Relaxed structures from a DFT study of an O vacancy holding one H in amorphous In-Ga-Zn oxide (In:Ga:Zn = 2:1:2)

They can include metastable forms and reference structures, such as a clean host or a free molecule. Learned potentials proposed many of the starting structures, and made any amorphous part.

A periodic cell (Ga14HIn28O90Zn28, charge +1), relaxed in HSE06:
161
Lattice="12.7405 0 0 0 12.7405 0 0 0 12.7405" pbc="T T T"
O 6.085 7.25 0.057
Ga 3.268 1.432 0.275
Ga 8.057 11.734 0.324
O 2.29 12.58 0.315
O 11.934 12.005 0.612
In 1.653 4.846 0.706
In 11.058 5.417 0.749
O 1.423 9.565 0.718
O 12.629 3.666 0.855
O 3.04 3.2 1.022
O 0.345 6.527 0.997
Zn 4.431 7.649 0.975
Ga 8.319 2.57 1.131
O 9.704 7.238 1.055
O 7.815 0.532 1.343
O 10.086 1.887 1.293
In 7.732 6.467 1.325
In 4.843 4.286 1.428
O 3.457 5.984 1.39
O 9.372 10.936 1.417
O 8.989 4.433 1.636
O 6.495 2.755 1.836
In 5.829 0.67 1.907
In 0.063 10.764 2
O 3.77 1.065 2.246
O 7.511 8.522 2.159
In 9.537 8.988 2.234
In 10.049 0.122 2.337
O 6.346 5.441 2.442
O 11.678 9.011 2.492
Zn 2.498 9.161 2.487
O 4.351 8.613 2.632
O 11.369 5.267 2.826
Zn 12.618 7.104 2.824
In 12.591 3.508 2.951
O 5.322 11.628 2.997
Zn 3.356 12.098 3.031
O 1.712 4.508 3.058
O 1.825 10.894 3.21
In 2.8 2.609 3.354
Ga 6.654 3.875 3.427
Ga 9.75 4.199 3.366
In 2.993 6.141 3.434
In 6.104 9.456 3.365
O 11.595 11.902 3.367
O 0.912 1.788 3.456
O 1.682 7.708 3.489
O 4.615 3.664 3.566
O 8.265 3.053 3.84
O 10.945 2.831 3.999
O 8.911 0.081 4.078
Zn 12.705 0.381 4.224
O 9.509 9.172 4.382
Zn 11.465 9.155 4.523
O 9.465 5.525 4.71
Zn 8.899 11.04 4.724
O 12.209 7.272 4.757
O 6.934 10.643 4.921
O 3.388 12.407 5.03
O 6.516 7.998 5.089
O 6.034 1.397 5.161
O 6.501 4.404 5.24
In 8.148 1.49 5.33
O 3.728 6.017 5.288
In 5.44 12.115 5.291
In 1.938 10.992 5.406
Ga 11.04 6.112 5.501
Zn 1.172 8.003 5.48
O 2.833 2.687 5.603
O 0.094 9.877 5.648
In 4.88 3.042 5.708
O 2.802 9.168 5.805
Zn 11.074 2.923 5.895
In 5.708 6.238 5.92
In 8.496 7.971 5.9
Zn 8.319 4.574 5.998
O 0.577 12.58 6
O 11.835 4.716 6.332
O 9.966 11.308 6.404
O 9.208 2.887 6.539
Zn 6.106 9.386 6.567
O 10.304 7.348 6.674
In 1.585 1.547 6.771
Zn 2.824 5.215 6.802
O 7.678 6.211 6.964
O 5.12 10.916 7.022
O 7.556 0.089 7.092
In 11.886 11.099 7.074
O 12.377 2.32 7.202
O 4.731 4.526 7.258
Ga 3.235 8.284 7.305
O 1.924 7.022 7.365
O 4.997 7.69 7.418
O 7.917 9.433 7.382
Ga 8.493 11.246 7.473
Ga 12.681 4.223 7.893
O 6.93 2.755 8.116
O 4.632 0.787 8.186
O 1.757 4.416 8.153
Ga 6.437 0.951 8.335
In 3.741 11.507 8.4
Zn 8.883 2.841 8.485
In 11.194 7.685 8.47
O 12.051 9.486 8.474
Ga 5.731 4.027 8.7
O 1.668 1.381 8.838
Zn 8.326 6.088 8.801
O 12.276 5.992 8.892
O 3.104 9.218 8.946
O 12.155 12.163 8.85
H 2.156 9.371 9.067
Zn 1.387 12.161 9.097
In 11.798 1.438 9.206
Ga 5.353 7.171 9.154
O 9.719 1.335 9.344
O 8.793 11.133 9.253
O 9.203 4.482 9.533
O 6.413 5.629 9.459
In 1.638 6.147 9.47
O 9.362 7.61 9.492
Zn 8.115 9.262 9.524
Zn 3.51 1.606 9.56
O 12.237 3.477 9.564
O 3.809 6.531 9.933
O 6.242 8.543 9.932
O 4.86 3.078 9.969
Ga 8.744 -0.001 10.145
O 6.935 0.506 10.085
Zn 12.282 10.309 10.156
Zn 11.316 5.014 10.373
O 4.066 11.564 10.545
O 1.367 7.858 10.689
Zn 1.04 2.899 10.762
Zn 3.263 8.17 10.818
O 1.085 11.235 10.848
Zn 3.595 4.061 11.151
O 12.444 1.483 11.305
O 2.762 2.117 11.306
O 1.793 4.776 11.26
Zn 5.588 12.39 11.285
Ga 8.833 4.234 11.355
Zn 6.287 5.836 11.474
Zn 6.011 2.564 11.593
O 11.374 6.571 11.643
In 9.645 7.727 11.643
O 8.349 9.297 11.619
O 11.363 9.367 11.654
O 9.289 12.268 11.804
O 10.545 4.023 11.944
O 8.221 5.896 11.896
In 6.289 9.17 11.948
O 7.872 2.848 12.035
In 2.768 10.803 12.064
Zn 0.532 12.715 12.149
O 5.245 4.386 12.165
O 4.08 9.101 12.257
In 0.191 8.077 12.358
Zn 10.607 10.97 12.411
O 5.115 1.112 12.59
O 6.409 11.15 12.6
Zn 11.37 2.358 12.662

A periodic cell (Ga14HIn28O90Zn28, charge +1), relaxed in r2SCAN:
161
Lattice="12.7405 0 0 0 12.7405 0 0 0 12.7405" pbc="T T T"
O 6.095 7.27 0.075
Ga 3.28 1.412 0.349
Ga 8.117 11.792 0.308
O 2.226 12.595 0.362
O 11.906 11.995 0.631
In 1.685 4.79 0.689
O 12.612 3.643 0.813
In 11.048 5.36 0.775
O 1.509 9.619 0.768
Zn 4.392 7.713 0.897
O 3.101 3.198 0.988
Ga 8.355 2.579 1.145
O 0.367 6.434 1.055
O 9.783 7.23 1.058
O 7.843 0.589 1.307
O 10.144 1.907 1.276
In 4.924 4.362 1.327
O 3.474 6.016 1.254
In 7.786 6.503 1.333
O 9.418 10.957 1.385
O 9.072 4.441 1.622
O 6.513 2.792 1.902
In 5.883 0.697 2.023
In 0.151 10.804 2.032
O 7.583 8.569 2.122
In 9.636 9.005 2.209
In 10.191 0.104 2.26
O 3.791 1.039 2.319
O 6.421 5.497 2.464
O 11.799 8.99 2.493
Zn 2.573 9.166 2.522
O 4.413 8.625 2.587
In 12.596 3.474 2.921
O 11.409 5.287 2.893
Zn 12.724 6.979 2.889
O 1.696 4.512 3.015
O 5.401 11.593 3.005
Zn 3.432 12.049 3.14
O 1.863 10.856 3.325
O 0.986 1.796 3.366
In 2.889 2.659 3.377
O 4.5 4.035 3.394
Ga 9.754 4.269 3.388
In 3.195 5.975 3.378
O 1.832 7.591 3.387
In 6.155 9.458 3.364
O 11.69 11.928 3.414
Ga 6.543 3.918 3.495
O 8.249 3.206 3.903
O 8.969 0.065 3.97
O 10.928 2.851 3.994
Zn 0.051 0.444 4.204
O 9.608 9.155 4.352
Zn 11.597 9.17 4.529
Zn 8.967 11.023 4.625
O 9.435 5.656 4.694
O 12.38 7.276 4.825
O 6.07 1.378 4.889
O 7.037 10.599 4.959
O 6.443 7.954 5.083
O 3.514 12.191 5.109
In 8.189 1.481 5.207
O 6.356 4.285 5.332
Zn 1.465 7.793 5.309
O 3.587 6.204 5.365
In 5.572 12.089 5.366
O 3.039 2.661 5.527
Ga 11.045 6.196 5.473
In 1.909 10.98 5.559
O 12.707 10.141 5.74
In 8.466 7.928 5.815
Zn 11.041 2.933 5.882
Zn 8.277 4.539 5.926
O 0.856 0.204 5.982
In 5.626 6.167 5.987
O 2.69 9.082 5.997
In 5.014 2.722 6.17
O 11.613 4.78 6.445
O 9.764 11.306 6.402
O 9.173 2.857 6.497
O 10.365 7.521 6.605
Zn 6.008 9.239 6.638
H 0.201 0.036 6.704
Zn 2.831 5.195 6.815
O 7.682 6.166 6.919
O 7.423 0.102 6.972
In 1.72 2.019 6.97
O 12.301 2.334 7.193
O 5.346 10.937 7.179
In 11.463 10.712 7.303
O 4.666 4.531 7.381
O 7.859 9.302 7.384
Ga 8.203 11.166 7.363
O 4.984 7.63 7.467
Ga 3.175 8.267 7.547
O 2.04 6.851 7.705
O 4.632 1.115 7.784
O 1.688 4.052 7.769
Ga 12.605 4.24 7.9
O 6.865 2.798 8.017
Ga 6.393 0.975 8.288
In 3.69 11.301 8.336
O 12.289 12.299 8.315
Zn 8.831 2.829 8.421
In 11.143 7.458 8.485
O 11.944 9.297 8.693
Ga 5.687 4.019 8.811
Zn 8.244 6.037 8.772
O 1.72 1.338 8.94
O 12.404 5.913 8.963
O 3.395 9.298 9.025
Zn 1.361 12.108 8.994
In 11.713 1.397 9.114
O 8.712 11.102 9.132
Ga 5.308 7.229 9.241
O 9.649 1.29 9.253
O 9.097 4.424 9.488
O 6.364 5.639 9.487
O 9.334 7.503 9.5
Zn 8.162 9.208 9.491
O 12.272 3.416 9.572
Zn 3.601 1.277 9.681
In 1.7 6.226 9.695
O 6.902 0.5 10.009
O 4.892 2.896 10.004
O 6.34 8.513 9.986
Ga 8.71 12.678 10.067
O 3.821 6.633 10.163
Zn 0.111 9.682 10.292
O 3.993 12.036 10.416
Zn 11.528 4.931 10.522
Zn 1.103 2.678 10.595
Zn 3.248 8.433 10.745
O 1.298 8.045 10.806
O 1.119 11.236 10.788
O 12.377 1.371 11.214
Zn 3.598 3.9 11.185
O 1.808 4.709 11.192
Ga 8.827 4.229 11.314
Zn 5.627 12.426 11.322
O 2.766 2.045 11.354
Zn 6.307 5.889 11.474
Zn 6.05 2.516 11.629
In 9.73 7.695 11.637
O 8.476 9.315 11.601
O 11.461 6.514 11.67
O 9.328 12.258 11.724
O 11.448 9.289 11.764
O 10.534 3.974 11.913
O 8.25 5.897 11.909
In 6.415 9.174 11.988
In 2.828 10.922 12.046
O 7.891 2.841 12.056
O 5.294 4.372 12.073
Zn 0.486 12.667 12.122
O 4.155 9.275 12.222
Zn 10.638 10.927 12.309
O 6.481 11.184 12.539
Zn 11.386 2.316 12.589
In 0.216 8.087 12.628
O 5.136 1.098 12.667

A periodic cell (Ga14HIn28O90Zn28, charge +1), relaxed in HSE06:
161
Lattice="12.7405 0 0 0 12.7405 0 0 0 12.7405" pbc="T T T"
O 6.093 7.295 0.072
Ga 3.278 1.42 0.335
Ga 8.115 11.785 0.311
O 2.241 12.597 0.336
O 11.922 11.963 0.615
In 1.682 4.796 0.691
O 12.615 3.651 0.815
In 11.043 5.355 0.773
O 1.49 9.609 0.773
Zn 4.4 7.721 0.916
O 3.102 3.215 0.956
O 0.376 6.441 1.041
Ga 8.359 2.568 1.149
O 9.76 7.23 1.069
O 7.831 0.573 1.312
O 10.137 1.867 1.272
In 4.913 4.368 1.337
O 3.475 6.023 1.285
In 7.77 6.522 1.33
O 9.41 10.948 1.395
O 9.086 4.412 1.627
O 6.518 2.775 1.913
In 5.867 0.698 1.993
In 0.142 10.792 2.028
O 7.579 8.563 2.149
In 9.621 8.998 2.221
In 10.171 0.088 2.274
O 3.781 1.054 2.305
O 6.434 5.477 2.441
O 11.776 8.997 2.499
Zn 2.553 9.164 2.524
O 4.41 8.677 2.577
In 12.598 3.482 2.911
O 11.416 5.291 2.869
Zn 12.707 6.98 2.881
O 1.698 4.501 3.008
O 5.403 11.618 2.986
Zn 3.435 12.052 3.131
O 1.85 10.863 3.32
O 0.987 1.816 3.36
In 2.888 2.655 3.378
O 4.494 4.025 3.381
Ga 9.761 4.265 3.385
In 3.17 5.958 3.393
O 1.823 7.58 3.395
In 6.15 9.467 3.36
O 11.7 11.947 3.384
Ga 6.545 3.912 3.488
O 8.247 3.213 3.924
O 8.989 0.073 4
O 10.947 2.878 3.999
Zn 0.063 0.45 4.188
O 9.586 9.152 4.356
Zn 11.572 9.174 4.53
O 9.45 5.639 4.691
Zn 8.941 11.025 4.652
O 12.351 7.281 4.824
O 6.08 1.371 4.944
O 7.007 10.606 4.938
O 6.454 7.956 5.091
O 3.518 12.162 5.097
In 8.186 1.485 5.214
O 6.338 4.287 5.32
Zn 1.421 7.833 5.295
O 3.616 6.185 5.356
In 5.563 12.092 5.365
O 3.047 2.623 5.518
Ga 11.033 6.196 5.486
In 1.911 10.983 5.554
O 12.709 10.145 5.729
In 8.46 7.939 5.835
Zn 11.031 2.955 5.893
Zn 8.266 4.531 5.904
O 0.857 0.206 5.97
In 5.639 6.171 5.979
O 2.653 9.08 6.018
In 5.005 2.723 6.175
O 9.778 11.264 6.418
O 9.167 2.851 6.502
O 11.61 4.793 6.464
O 10.349 7.509 6.621
Zn 6.009 9.247 6.64
H 0.206 0.048 6.692
Zn 2.857 5.21 6.838
O 7.685 6.162 6.913
O 7.456 0.095 6.993
In 1.708 2.027 6.956
O 12.299 2.334 7.191
O 5.335 10.946 7.165
In 11.494 10.722 7.3
O 4.682 4.517 7.383
O 7.855 9.315 7.385
Ga 8.23 11.17 7.391
O 4.98 7.623 7.459
Ga 3.172 8.257 7.547
O 1.681 4.046 7.722
O 2.059 6.835 7.742
O 4.662 1.147 7.783
Ga 12.613 4.248 7.902
O 6.89 2.804 8.049
Ga 6.416 0.983 8.284
In 3.691 11.284 8.33
O 12.294 12.313 8.301
Zn 8.848 2.829 8.436
In 11.144 7.465 8.487
O 11.946 9.298 8.68
Ga 5.698 4.016 8.815
Zn 8.246 6.027 8.774
O 1.732 1.352 8.919
O 12.404 5.926 8.972
O 3.414 9.289 9.015
Zn 1.369 12.12 8.976
In 11.724 1.403 9.108
Ga 5.304 7.228 9.23
O 8.732 11.095 9.151
O 9.671 1.284 9.265
O 9.106 4.426 9.511
O 6.361 5.643 9.488
O 9.347 7.494 9.505
Zn 8.169 9.2 9.501
O 12.277 3.422 9.563
Zn 3.612 1.288 9.661
In 1.696 6.236 9.72
O 6.918 0.487 9.998
O 4.902 2.912 10.016
O 6.334 8.51 9.978
Ga 8.723 12.676 10.073
O 3.827 6.639 10.165
Zn 0.107 9.675 10.292
O 4.002 12.036 10.401
Zn 11.502 4.928 10.511
Zn 1.107 2.672 10.585
Zn 3.251 8.432 10.738
O 1.295 8.043 10.814
O 1.129 11.228 10.774
O 12.383 1.372 11.206
Zn 3.6 3.896 11.205
O 1.815 4.723 11.198
O 2.771 2.046 11.341
Ga 8.825 4.23 11.335
Zn 5.638 12.429 11.307
Zn 6.298 5.897 11.478
Zn 6.047 2.533 11.646
In 9.722 7.682 11.646
O 8.463 9.28 11.607
O 11.436 6.502 11.686
O 9.321 12.236 11.728
O 11.449 9.272 11.761
O 10.532 3.97 11.922
O 8.238 5.892 11.926
In 6.4 9.179 11.962
In 2.835 10.941 12.018
O 7.892 2.842 12.068
O 5.295 4.382 12.095
Zn 0.486 12.655 12.109
O 4.14 9.297 12.209
Zn 10.637 10.912 12.319
O 6.491 11.174 12.517
Zn 11.387 2.315 12.595
In 0.217 8.089 12.626
O 5.133 1.096 12.659
